Relaxed crystal structures

MgTiF6 (R-3), relaxed in r2SCAN:
{"group": "R-3", "cell": {"a": 5.235, "c": 13.312}, "sites": [["Mg", "3a", 0, 0, 0], ["Ti", "3b", 0, 0, 0.5], ["F", "18f", 0.0097, 0.4254, 0.2477]]}

Mg2TiON2 (P-3m1), relaxed in r2SCAN:
{"group": "P-3m1", "cell": {"a": 2.997, "c": 7.4}, "sites": [["Ti", "1a", 0, 0, 0], ["N", "2d", "1/3", "2/3", 0.1549], ["Mg", "2d", "1/3", "2/3", 0.6638], ["O", "1b", 0, 0, 0.5]]}

MgTiN2 (Fd-3m), relaxed in r2SCAN:
{"group": "Fd-3m", "origin": 2, "cell": {"a": 8.541}, "sites": [["Mg", "16c", 0, 0, 0], ["Ti", "16d", 0.5, 0.5, 0.5], ["N", "32e", 0.2567, 0.2567, 0.2567]]}

LiMgTiF6 (P312), relaxed in r2SCAN:
{"group": "P312", "cell": {"a": 4.938, "c": 4.508}, "sites": [["Ti", "1a", 0, 0, 0], ["Li", "1d", "1/3", "2/3", 0.5], ["Mg", "1f", "2/3", "1/3", 0.5], ["F", "6l", 0.3293, 0.0048, 0.2578]]}

Mg2Be2TiN4 (R-3m), relaxed in r2SCAN:
{"group": "R-3m", "cell": {"a": 2.978, "c": 30.092}, "sites": [["Ti", "3a", 0, 0, 0], ["N", "6c", 0, 0, 0.2951], ["Mg", "6c", 0, 0, 0.4162], ["N", "6c", 0, 0, 0.1293], ["Be", "6c", 0, 0, 0.188]]}

Mg2Ti2XeF14 (P-1), relaxed in r2SCAN:
{"group": "P-1", "cell": {"a": 5.114, "b": 5.405, "c": 10.795, "alpha": 102.92, "beta": 82.88, "gamma": 90.17}, "sites": [["Xe", "1b", 0, 0, 0.5], ["Mg", "2i", 0.7029, 0.8435, 0.1709], ["Ti", "2i", 0.2016, 0.3499, 0.1834], ["F", "2i", 0.9298, 0.1232, 0.1418], ["F", "2i", 0.3992, 0.0823, 0.2163], ["F", "2i", 0.48, 0.5731, 0.218], ["F", "2i", 0.0125, 0.6174, 0.1469], ["F", "2i", 0.0526, 0.4312, 0.3475], ["F", "2i", 0.6505, 0.7415, 0.9915], ["F", "2i", 0.7436, 0.9526, 0.3677]]}

MgTiN2 (I41/amd), relaxed in r2SCAN:
{"group": "I4_1/amd", "origin": 1, "cell": {"a": 4.235, "c": 8.621}, "sites": [["Ti", "4a", 0, 0, 0], ["Mg", "4b", 0, 0, 0.5], ["N", "8e", 0, 0, 0.2378]]}

MgTiO2F2 (Cmmm), relaxed in r2SCAN:
{"group": "Cmmm", "cell": {"a": 6.523, "b": 6.734, "c": 2.927}, "sites": [["Ti", "2a", 0, 0, 0], ["Mg", "2c", 0.5, 0, 0.5], ["O", "4h", 0.1906, 0, 0.5], ["F", "4i", 0, 0.2996, 0]]}

Mg2TiN2F2 (R-3m), relaxed in r2SCAN:
{"group": "R-3m", "cell": {"a": 3.017, "c": 28.5}, "sites": [["Ti", "3a", 0, 0, 0], ["N", "6c", 0, 0, 0.2933], ["Mg", "6c", 0, 0, 0.4207], ["F", "6c", 0, 0, 0.1206]]}

Mg2Ti2KrF14 (P-1), relaxed in r2SCAN:
{"group": "P-1", "cell": {"a": 5.346, "b": 5.238, "c": 10.632, "alpha": 106.99, "beta": 90.7, "gamma": 90.63}, "sites": [["Kr", "1b", 0, 0, 0.5], ["Mg", "2i", 0.7434, 0.8535, 0.1736], ["Ti", "2i", 0.2437, 0.369, 0.1952], ["F", "2i", 0.9607, 0.1425, 0.153], ["F", "2i", 0.4505, 0.0717, 0.1715], ["F", "2i", 0.528, 0.5938, 0.2232], ["F", "2i", 0.0392, 0.6689, 0.2105], ["F", "2i", 0.212, 0.4064, 0.3669], ["F", "2i", 0.7316, 0.6672, 0.9883], ["F", "2i", 0.7554, 1.0583, 0.3784]]}
